Relaxed structures: In0.1875Ga0.8125Sb/In0.0625Al0.9375Sb on InAs0.875Sb0.125(001)

Each layer is strained to the substrate's lattice, and an alloy is one quasirandom cell.

Bulk In0.0625Al0.9375Sb, strained in its (001) plane (In0.0625Al0.9375Sb), relaxed in r2SCAN+rVV10:
{"group": "P-4m2", "cell": {"a": 8.685, "c": 12.463}, "sites": [["Al", "1b", 0.5, 0.5, 0], ["Al", "1c", 0.5, 0.5, 0.5], ["Al", "1d", 0, 0, 0.5], ["Al", "2g", 0, 0.5, 0.0001], ["Al", "2g", 0, 0.5, 0.4998], ["Al", "8l", 0.2513, 0.2519, 0.2516], ["In", "1a", 0, 0, 0], ["Sb", "4j", 0, 0.25, 0.3751], ["Sb", "4j", 0, 0.2595, 0.8691], ["Sb", "4k", 0.25, 0.5, 0.1249], ["Sb", "4k", 0.2511, 0.5, 0.6234]]}

A superlattice of the two layers (22 Al, 20 Ga, 6 In and 48 Sb atoms), relaxed in r2SCAN:
96
Lattice="8.6847 0 0 0 8.6847 0 0 0 37.3954" pbc="T T T"
In 0 0 0.799
Ga 4.342 0 0.754
Ga 0 4.342 0.8
Ga 4.342 4.342 0.791
Sb 2.191 4.342 2.325
Sb 6.493 4.342 2.325
Sb 2.285 0 2.389
Sb 6.4 0 2.389
Ga 2.23 2.187 3.877
Ga 6.454 2.187 3.877
Ga 2.23 6.497 3.877
Ga 6.454 6.497 3.877
Sb 0 2.169 5.29
Sb 0 6.516 5.29
Sb 4.342 2.184 5.496
Sb 4.342 6.501 5.496
In 0 0 7.019
Ga 4.342 0 7.036
In 0 4.342 7.017
Ga 4.342 4.342 7.03
Sb 2.27 4.342 8.64
Sb 6.415 4.342 8.64
Sb 2.255 0 8.66
Sb 6.43 0 8.66
Ga 2.221 2.184 10.168
Ga 6.463 2.184 10.168
Ga 2.221 6.5 10.168
Ga 6.463 6.5 10.168
Sb 0 2.252 11.617
Sb 0 6.433 11.617
Sb 4.342 2.164 11.758
Sb 4.342 6.521 11.758
Ga 0 4.342 13.234
In 0 0 13.258
Ga 4.342 0 13.295
Ga 4.342 4.342 13.259
Sb 2.179 4.342 14.775
Sb 6.505 4.342 14.775
Sb 2.251 0 14.894
Sb 6.434 0 14.894
Ga 2.201 2.207 16.354
Ga 6.483 2.207 16.354
Ga 2.201 6.478 16.354
Ga 6.483 6.478 16.354
Sb 0 2.257 17.827
Sb 0 6.428 17.827
Sb 4.342 2.196 17.932
Sb 4.342 6.489 17.932
In 0 0 19.458
Al 4.342 0 19.46
Al 0 4.342 19.46
Al 4.342 4.342 19.502
Sb 2.161 4.342 21.034
Sb 6.524 4.342 21.034
Sb 2.254 0 21.096
Sb 6.431 0 21.096
Al 2.18 2.185 22.608
Al 6.505 2.185 22.608
Al 2.18 6.5 22.608
Al 6.505 6.5 22.608
Sb 0 2.17 24.148
Sb 0 6.515 24.148
Sb 4.342 2.181 24.162
Sb 4.342 6.504 24.162
Al 0 0 25.703
Al 4.342 0 25.702
Al 0 4.342 25.701
Al 4.342 4.342 25.702
Sb 2.181 4.342 27.242
Sb 6.504 4.342 27.242
Sb 2.171 0 27.255
Sb 6.514 0 27.255
Al 2.186 2.179 28.795
Al 6.499 2.179 28.795
Al 2.186 6.506 28.795
Al 6.499 6.506 28.795
Sb 0 2.25 30.303
Sb 0 6.435 30.303
Sb 4.342 2.16 30.369
Sb 4.342 6.524 30.369
In 0 0 31.947
Al 4.342 0 31.944
Al 0 4.342 31.928
Al 4.342 4.342 31.9
Sb 2.189 4.342 33.462
Sb 6.496 4.342 33.462
Sb 2.255 0 33.585
Sb 6.429 0 33.585
Al 2.199 2.21 35.065
Al 6.486 2.21 35.065
Al 2.199 6.475 35.065
Al 6.486 6.475 35.065
Sb 4.342 2.193 36.645
Sb 0 2.265 36.56
Sb 0 6.42 36.56
Sb 4.342 6.492 36.645
